Relaxed crystal structures

Mg(ClO4)2·4H2O (C2/m), relaxed in r2SCAN+rVV10:
{"group": "C2/m", "cell": {"a": 10.87, "b": 7.788, "c": 6.06, "beta": 112.24}, "sites": [["Mg", "2a", 0, 0, 0], ["H", "8j", 0.0482, 0.3303, 0.1342], ["H", "8j", 0.1514, 0.1, 0.7571], ["Cl", "4i", 0.3013, 0, 0.405], ["O", "4g", 0, 0.2567, 0], ["O", "4i", 0.127, 0, 0.8255], ["O", "4i", 0.1568, 0, 0.3382], ["O", "4i", 0.3588, 0, 0.6655], ["O", "8j", 0.1586, 0.3483, 0.6835]]}

MgCdCl4 (P2/m), relaxed in r2SCAN+rVV10:
{"group": "P2/m", "cell": {"a": 6.492, "b": 3.722, "c": 6.22, "beta": 110.2}, "sites": [["Mg", "1a", 0, 0, 0], ["Cd", "1e", 0.5, 0.5, 0], ["Cl", "2m", 0.7611, 0, 0.2425], ["Cl", "2n", 0.2329, 0.5, 0.2377]]}

MgCd3Cl8 (R-3m), relaxed in r2SCAN+rVV10:
{"group": "R-3m", "cell": {"a": 7.57, "c": 17.492}, "sites": [["Mg", "3a", 0, 0, 0], ["Cd", "9e", 0.5, 0, 0], ["Cl", "6c", 0, 0, 0.251], ["Cl", "18h", 0.5067, 0.4933, 0.2527]]}

CaMgCl4 (P2/m), relaxed in r2SCAN+rVV10:
{"group": "P2/m", "cell": {"a": 6.715, "b": 3.841, "c": 6.184, "beta": 110.8}, "sites": [["Mg", "1a", 0, 0, 0], ["Ca", "1e", 0.5, 0.5, 0], ["Cl", "2m", 0.7705, 0, 0.2404], ["Cl", "2n", 0.2253, 0.5, 0.2375]]}

MgCd3Cl8 (R-3m), relaxed in r2SCAN:
{"group": "R-3m", "cell": {"a": 7.619, "c": 18.271}, "sites": [["Mg", "3a", 0, 0, 0], ["Cd", "9e", 0.5, 0, 0], ["Cl", "6c", 0, 0, 0.2545], ["Cl", "18h", 0.5067, 0.4933, 0.2564]]}

MgCd3Cl8 (P-3m1), relaxed in r2SCAN+rVV10:
{"group": "P-3m1", "cell": {"a": 7.562, "c": 5.831}, "sites": [["Mg", "1a", 0, 0, 0], ["Cd", "3e", 0.5, 0, 0], ["Cl", "2d", "1/3", "2/3", 0.7497], ["Cl", "6i", 0.1601, 0.8399, 0.2417]]}

MgCd3Cl8 (R-3m), relaxed in r2SCAN+rVV10:
{"group": "R-3m", "cell": {"a": 3.778, "c": 70.11}, "sites": [["Mg", "3a", 0, 0, 0], ["Cd", "3b", 0, 0, 0.5], ["Cd", "6c", 0, 0, 0.2508], ["Cl", "6c", 0, 0, 0.0616], ["Cl", "6c", 0, 0, 0.1876], ["Cl", "6c", 0, 0, 0.3146], ["Cl", "6c", 0, 0, 0.4367]]}
